Relaxed structures: Fm-3m Al(100) on I4/mmm Ba2ZrO4(001)

9 cells of Al(100) on 4 of Ba2ZrO4(001), with [01-1] along [010]; the film is strained by −0.9% and −0.9% in the plane and +1.1% along its normal. The learned potential PET-MAD placed the film on the substrate, for up to three pairs of terminations. DFT then relaxed up to 6 Å on each side of the interface, with the rest of the substrate held and the rest of the film rigid, and the same atoms of each slab alone.

The interface (Al54Ba24O48Zr12), relaxed in r2SCAN+rVV10:
138
Lattice="8.3632 0 0 0 8.3632 0 0 0 44.8" pbc="T T F"
O 4.17 0.004 6.933
O 8.352 0.004 6.933
O 4.17 4.186 6.933
O 8.352 4.186 6.933
Ba 2.094 2.093 7.051
Ba 6.276 2.093 7.051
Ba 2.094 6.275 7.051
Ba 6.276 6.275 7.051
Zr 4.179 0.002 8.997
Zr 8.36 0.002 8.997
O 4.175 2.093 9.003
O 8.357 2.093 9.003
O 2.086 4.179 9.001
Zr 4.179 4.184 8.997
O 6.268 4.179 9.001
Zr 8.36 4.184 8.997
O 4.175 6.275 9.003
O 8.357 6.275 9.003
O 2.086 8.36 9.001
O 6.268 8.36 9.001
Ba 2.088 2.091 11.006
Ba 6.269 2.091 11.006
Ba 2.088 6.273 11.006
Ba 6.269 6.273 11.006
O 4.176 0.008 11.147
O 8.358 0.008 11.147
O 4.176 4.19 11.147
O 8.358 4.19 11.147
O 2.091 2.091 13.61
O 6.272 2.091 13.61
O 2.091 6.272 13.61
O 6.272 6.272 13.61
Ba 0 0 13.747
Ba 4.182 0 13.747
Ba 0 4.182 13.747
Ba 4.182 4.182 13.747
O 2.091 0 15.729
O 6.272 0 15.729
O 0 2.091 15.729
Zr 2.091 2.091 15.729
O 4.182 2.091 15.729
Zr 6.272 2.091 15.729
O 2.091 4.182 15.729
O 6.272 4.182 15.729
O 0 6.272 15.729
Zr 2.091 6.272 15.729
O 4.182 6.272 15.729
Zr 6.272 6.272 15.729
Ba 0 0 17.712
Ba 4.182 0 17.712
Ba 0 4.182 17.712
Ba 4.182 4.182 17.712
O 2.091 2.091 17.848
O 6.272 2.091 17.848
O 2.091 6.272 17.848
O 6.272 6.272 17.848
O 4.195 4.216 20.271
O 4.182 8.325 20.271
O 0.01 0.07 20.395
O 0 4.107 20.394
Ba 2.088 2.087 20.473
Ba 6.283 2.091 20.472
Ba 2.115 6.273 20.474
Ba 6.256 6.269 20.474
O 4.19 2.089 22.329
Zr 4.187 0.011 22.413
O 6.294 0 22.448
O 2.081 4.173 22.444
Zr 4.187 4.166 22.413
O 4.186 6.27 22.393
O 2.081 0.004 22.456
Zr 0.005 4.179 22.468
O 6.294 4.177 22.459
O 0.008 6.27 22.466
Zr 0.005 8.361 22.468
O 0.004 2.088 22.673
O 4.196 0.044 24.426
O 4.183 4.134 24.426
Ba 2.26 6.268 24.449
Ba 2.229 2.09 24.542
Ba 6.137 2.087 24.541
Ba 6.116 6.271 24.457
O 0.018 4.326 24.707
O 0.005 8.213 24.708
Al 0.021 4.5 26.484
Al 0.017 8.038 26.485
Al 0.072 2.087 27.842
Al 2.563 4.85 27.753
Al 5.882 4.852 27.767
Al 2.562 7.68 27.752
Al 5.877 7.676 27.769
Al 2.89 2.083 27.914
Al 5.618 2.083 27.925
Al 4.235 6.264 29.632
Al 4.243 0.624 29.736
Al 4.243 3.542 29.736
Al 1.428 0.672 29.804
Al 7.067 0.668 29.797
Al 1.428 3.495 29.805
Al 7.067 3.498 29.799
Al 1.409 6.265 29.76
Al 7.076 6.264 29.757
Al 0.063 2.083 31.731
Al 2.856 2.083 31.662
Al 5.636 2.083 31.657
Al 0.063 4.877 31.716
Al 2.85 4.892 31.69
Al 5.639 4.892 31.688
Al 2.85 7.637 31.689
Al 5.64 7.637 31.688
Al 0.063 7.652 31.715
Al 1.458 0.689 33.688
Al 4.246 0.689 33.688
Al 7.034 0.689 33.688
Al 1.458 3.477 33.688
Al 4.246 3.477 33.688
Al 7.034 3.477 33.688
Al 1.458 6.265 33.688
Al 4.246 6.265 33.688
Al 7.034 6.265 33.688
Al 0.062 2.082 35.717
Al 2.85 2.082 35.717
Al 5.638 2.082 35.717
Al 0.062 4.87 35.717
Al 2.85 4.87 35.717
Al 5.638 4.87 35.717
Al 0.062 7.657 35.717
Al 2.85 7.657 35.717
Al 5.638 7.657 35.717
Al 1.456 0.686 37.76
Al 4.244 0.686 37.76
Al 7.032 0.686 37.76
Al 1.456 3.474 37.76
Al 4.244 3.474 37.76
Al 7.032 3.474 37.76
Al 1.456 6.262 37.76
Al 4.244 6.262 37.76
Al 7.032 6.262 37.76

The strained slab of Fm-3m Al(100) alone (Al54), relaxed in r2SCAN+rVV10:
54
Lattice="8.3632 0 0 0 8.3632 0 0 0 24" pbc="T T F"
Al 0.075 2.081 7.116
Al 2.863 2.081 7.116
Al 5.65 2.081 7.116
Al 0.075 4.869 7.116
Al 2.863 4.869 7.116
Al 5.65 4.869 7.116
Al 0.075 7.657 7.116
Al 2.863 7.657 7.116
Al 5.65 7.657 7.116
Al 1.469 0.688 9.079
Al 4.257 0.688 9.079
Al 7.044 0.688 9.079
Al 1.469 3.475 9.079
Al 4.257 3.475 9.079
Al 7.044 3.475 9.079
Al 1.469 6.263 9.079
Al 4.257 6.263 9.079
Al 7.044 6.263 9.079
Al 0.075 2.082 10.994
Al 2.863 2.082 10.994
Al 5.651 2.082 10.994
Al 0.075 4.869 10.994
Al 2.863 4.869 10.994
Al 5.651 4.869 10.994
Al 0.075 7.657 10.994
Al 2.863 7.657 10.994
Al 5.651 7.657 10.994
Al 1.469 0.688 13.015
Al 4.257 0.688 13.015
Al 7.044 0.688 13.015
Al 1.469 3.476 13.015
Al 4.257 3.476 13.015
Al 7.044 3.476 13.015
Al 1.469 6.263 13.015
Al 4.257 6.263 13.015
Al 7.044 6.263 13.015
Al 0.073 2.081 15.044
Al 2.861 2.081 15.044
Al 5.648 2.081 15.044
Al 0.073 4.868 15.044
Al 2.861 4.868 15.044
Al 5.648 4.868 15.044
Al 0.073 7.656 15.044
Al 2.861 7.656 15.044
Al 5.648 7.656 15.044
Al 1.467 0.685 17.087
Al 4.255 0.685 17.087
Al 7.043 0.685 17.087
Al 1.467 3.473 17.087
Al 4.255 3.473 17.087
Al 7.043 3.473 17.087
Al 1.467 6.261 17.087
Al 4.255 6.261 17.087
Al 7.043 6.261 17.087
